Relaxed surfaces of KP6Ga5Sn (P3m1)

Miller indices refer to the conventional cell with roughly a = 3.9 Å, c = 22.3 Å. A slab's termination, or an adsorbate's site, needn't be the most stable one. Unless it was free, the lattice is the bulk crystal's, which may come from another functional.

A (0001) slab (10 Ga, 2 K, 12 P and 2 Sn atoms), relaxed in r2SCAN with the first 16 atoms held:
26
Lattice="3.8704 0 0 0 6.7038 0 0 0 37.7912" pbc="T T F"
P 1.935 1.117 13.235
P 0 4.469 13.235
Ga 0 0 13.987
Ga 1.935 3.352 13.987
P 0 0 16.379
P 1.935 3.352 16.379
Ga 0 2.235 17.135
Ga 1.935 5.586 17.135
P 0 2.235 19.527
P 1.935 5.586 19.527
Ga 1.935 1.117 20.282
Ga 0 4.469 20.282
P 1.935 1.117 22.674
P 0 4.469 22.674
Ga 0 0 23.437
Ga 1.935 3.352 23.437
K 0 6.647 7.939
P 0 2.246 9.962
P 1.935 5.572 10.038
Ga 1.935 1.143 10.846
Ga 0 4.44 10.843
Sn 0 0.024 26.149
Sn 1.935 3.322 26.103
P 0 4.464 27.336
P 1.935 1.117 27.4
K 1.935 3.415 29.697

A (11-20) slab (30 Ga, 6 K, 36 P and 6 Sn atoms), relaxed in r2SCAN:
78
Lattice="6.7038 0 0 0 22.2312 0 0 0 25.2361" pbc="T T F"
K 6.598 0.23 7.193
P 4.443 5.588 7.614
P 6.655 8.664 7.62
P 2.152 11.782 7.61
P 4.354 14.862 7.559
P 4.486 19.691 7.641
P 2.306 2.324 7.751
Sn 6.493 18.332 7.957
Ga 1.977 9.556 8.245
Ga 4.19 12.651 8.227
Ga 4.245 3.389 8.305
Ga 6.483 6.438 8.267
Ga 6.31 15.721 8.347
Sn 3.474 18.371 9.535
K 3.413 22.14 9.544
Ga 3.43 15.685 9.599
P 1.207 19.579 9.646
P 5.678 2.205 9.704
Ga 1.208 3.043 9.708
Ga 3.434 6.221 9.671
Ga 5.665 9.35 9.66
Ga 1.188 12.481 9.655
P 1.213 5.429 9.769
P 3.431 8.588 9.762
P 5.653 11.72 9.757
P 1.2 14.853 9.769
P 4.541 5.428 11.622
P 0.06 8.585 11.63
P 2.281 11.742 11.634
P 4.51 14.905 11.599
Sn 0.083 18.345 11.625
P 4.524 19.531 11.612
K 0.059 22.098 11.585
P 2.312 2.18 11.655
Ga 4.533 3.036 11.679
Ga 0.07 6.201 11.703
Ga 2.292 9.363 11.7
Ga 4.515 12.52 11.687
Ga 0.055 15.663 11.696
Ga 3.422 6.201 13.534
Ga 5.644 9.363 13.536
Ga 1.163 12.52 13.549
Ga 3.407 15.663 13.54
P 5.664 2.18 13.581
Ga 1.181 3.036 13.557
P 1.189 5.428 13.614
P 3.412 8.585 13.606
P 5.633 11.742 13.602
P 1.158 14.905 13.637
Sn 3.435 18.345 13.611
P 1.173 19.531 13.624
K 3.411 22.098 13.651
P 2.326 2.205 15.532
Ga 4.56 3.043 15.528
P 4.565 5.429 15.467
P 0.079 8.588 15.474
P 2.301 11.72 15.479
P 4.552 14.853 15.467
Ga 0.082 6.221 15.565
Ga 2.313 9.35 15.576
Ga 4.54 12.481 15.581
Ga 0.078 15.685 15.637
P 4.559 19.579 15.59
Sn 0.122 18.371 15.701
K 0.061 22.14 15.692
Ga 0.893 3.389 16.931
Ga 2.958 15.721 16.889
Ga 3.131 6.438 16.969
Ga 5.329 9.556 16.991
Ga 0.838 12.651 17.009
Sn 3.141 18.332 17.279
P 5.658 2.324 17.485
P 1.091 5.588 17.622
P 3.303 8.664 17.616
P 5.504 11.782 17.627
P 1.134 19.691 17.595
P 1.003 14.862 17.677
K 3.246 0.23 18.043

A (0001) slab (5 Ga, 1 K, 6 P and 1 Sn atoms), relaxed in r2SCAN with the first 7 atoms held:
13
Lattice="3.8704 0 0 -1.9352 3.3519 0 0 0 35.1403" pbc="T T F"
P 1.935 1.117 13.235
Ga 0 0 13.987
P 0 0 16.379
Ga 0 2.235 17.135
P 0 2.235 19.527
Ga 1.935 1.117 20.282
P 1.935 1.117 22.674
K 0 0 7.841
P 0 2.235 10.017
Ga 1.935 1.117 10.873
Ga 0 0 23.449
Sn 0 0 26.123
P 1.935 1.117 27.278

A (11-21) slab (30 Ga, 6 K, 36 P and 6 Sn atoms), relaxed in r2SCAN with the first 28 atoms held:
78
Lattice="6.7038 0 0 3.3519 22.3152 0 0 0 27.0201" pbc="T T F"
Sn 3.352 17.796 11.528
P 7.821 19.03 11.636
K 3.352 21.671 11.866
P 2.235 1.589 12.06
Ga 4.469 2.416 12.132
P 4.469 4.79 12.339
Ga 6.704 5.539 12.404
P 6.704 7.922 12.611
Ga 2.235 8.675 12.677
P 2.235 11.058 12.884
Ga 4.469 11.811 12.95
P 4.469 14.194 13.157
Ga 6.704 14.953 13.224
Sn 6.704 17.628 13.456
P 4.469 18.862 13.564
K 6.704 21.503 13.794
P 5.586 1.421 13.988
Ga 1.117 2.248 14.06
P 1.117 4.622 14.267
Ga 3.352 5.371 14.332
P 3.352 7.754 14.539
Ga 5.586 8.507 14.605
P 5.586 10.89 14.812
Ga 7.821 11.643 14.878
P 7.821 14.026 15.085
Ga 3.352 14.786 15.151
Sn 3.352 17.46 15.384
P 7.821 18.694 15.492
K 6.593 0.087 7.401
P 2.289 1.984 8.197
P 9.142 19.21 8.233
P 4.389 5.309 8.332
P 6.619 8.386 8.602
Ga 4.199 3.06 8.82
P 2.139 11.506 8.869
Ga 6.437 6.112 9.031
P 4.373 14.629 9.127
Ga 1.953 9.227 9.281
Sn 6.975 18.087 9.364
Ga 4.182 12.346 9.547
P 4.098 19.337 9.536
K 6.719 21.666 9.726
Ga 6.446 15.439 9.764
P 5.612 1.739 10.102
Ga 1.147 2.577 10.175
P 1.158 4.949 10.425
Ga 3.383 5.744 10.445
P 3.391 8.098 10.698
Ga 5.628 8.867 10.704
P 5.623 11.223 10.968
Ga 7.863 11.988 10.976
P 7.868 14.346 11.246
Ga 3.407 15.124 11.241
P 2.253 1.217 15.943
K 3.354 21.182 15.904
Ga 4.484 2.064 16.012
P 4.5 4.441 16.175
Ga 6.727 5.22 16.297
P 6.73 7.58 16.45
Ga 2.261 8.343 16.579
P 2.249 10.704 16.724
Ga 4.48 11.484 16.86
P 4.44 13.858 17.018
Ga 6.671 14.637 17.112
Ga 0.824 2.28 17.437
Sn 6.871 17.305 17.44
P 4.496 18.445 17.491
Ga 3.066 5.329 17.75
P 5.594 1.154 17.877
Ga 5.274 8.438 18.033
P 1.02 4.415 18.3
Ga 7.481 11.55 18.305
K 6.614 21.235 18.281
Ga 2.859 14.799 18.49
P 3.242 7.491 18.563
P 5.451 10.6 18.834
P 7.62 13.708 19.085
Sn 2.732 17.416 19.169

A (11-22) slab (30 Ga, 6 K, 36 P and 6 Sn atoms), relaxed in r2SCAN with the first 31 atoms held:
78
Lattice="6.7038 0 0 0 22.5656 0 0 0 28.0666" pbc="T T F"
P 1.117 14.368 11.857
Ga 3.352 15.119 11.987
P 4.469 4.737 12.144
Ga 0 5.478 12.273
Sn 3.352 17.764 12.448
P 0 7.834 12.683
P 1.117 18.985 12.66
Ga 2.235 8.579 12.813
K 3.352 21.596 13.115
P 2.235 10.935 13.223
Ga 4.469 11.68 13.353
P 5.586 1.24 13.5
Ga 1.117 2.058 13.642
P 4.469 14.036 13.763
Ga 0 14.787 13.894
P 1.117 4.405 14.051
Ga 3.352 5.146 14.18
Sn 0 17.432 14.354
P 3.352 7.502 14.59
P 4.469 18.653 14.567
Ga 5.586 8.247 14.72
K 0 21.265 15.022
P 5.586 10.603 15.13
Ga 1.117 11.348 15.259
P 2.235 0.908 15.406
Ga 4.469 1.726 15.549
P 1.117 13.704 15.67
Ga 3.352 14.456 15.801
P 4.469 4.073 15.957
Ga 0 4.814 16.086
Sn 3.352 17.1 16.261
P 2.335 2.209 7.901
P 4.395 5.572 8.203
Ga 4.231 3.295 8.536
P 6.605 8.622 8.73
K 3.565 21.959 8.754
Ga 6.433 6.322 8.969
P 2.107 11.697 9.263
Ga 1.932 9.398 9.486
P 5.602 1.845 9.711
Ga 1.127 2.7 9.833
P 4.269 14.765 9.812
Ga 4.141 12.467 10.017
P 1.155 5.048 10.259
Ga 3.381 5.839 10.337
Sn 6.538 18.196 10.562
Ga 6.236 15.573 10.658
P 3.384 8.161 10.794
P 4.369 19.404 10.813
Ga 5.619 8.93 10.864
K 0.005 21.8 11.122
P 5.611 11.252 11.331
Ga 1.14 12.036 11.402
P 2.242 1.527 11.592
Ga 4.463 2.382 11.75
P 0.024 7.155 16.475
P 1.105 18.292 16.505
Ga 2.259 7.907 16.667
Ga 0.793 1.771 17.023
P 2.258 10.252 17.017
K 3.288 20.87 17.075
Ga 4.499 10.992 17.211
P 5.568 0.585 17.372
Ga 3.026 4.809 17.599
P 4.505 13.347 17.552
Ga 0.038 14.154 17.771
P 0.98 3.843 18.039
Ga 5.274 7.861 18.127
Sn 0.044 16.786 18.308
P 4.505 18.019 18.412
P 3.231 6.899 18.586
Ga 0.791 10.924 18.669
P 5.456 9.956 19.117
Ga 2.91 13.983 19.09
K 6.405 20.663 19.437
P 0.937 13.01 19.673
Sn 3.028 16.556 19.828
P 1.043 17.839 20.363
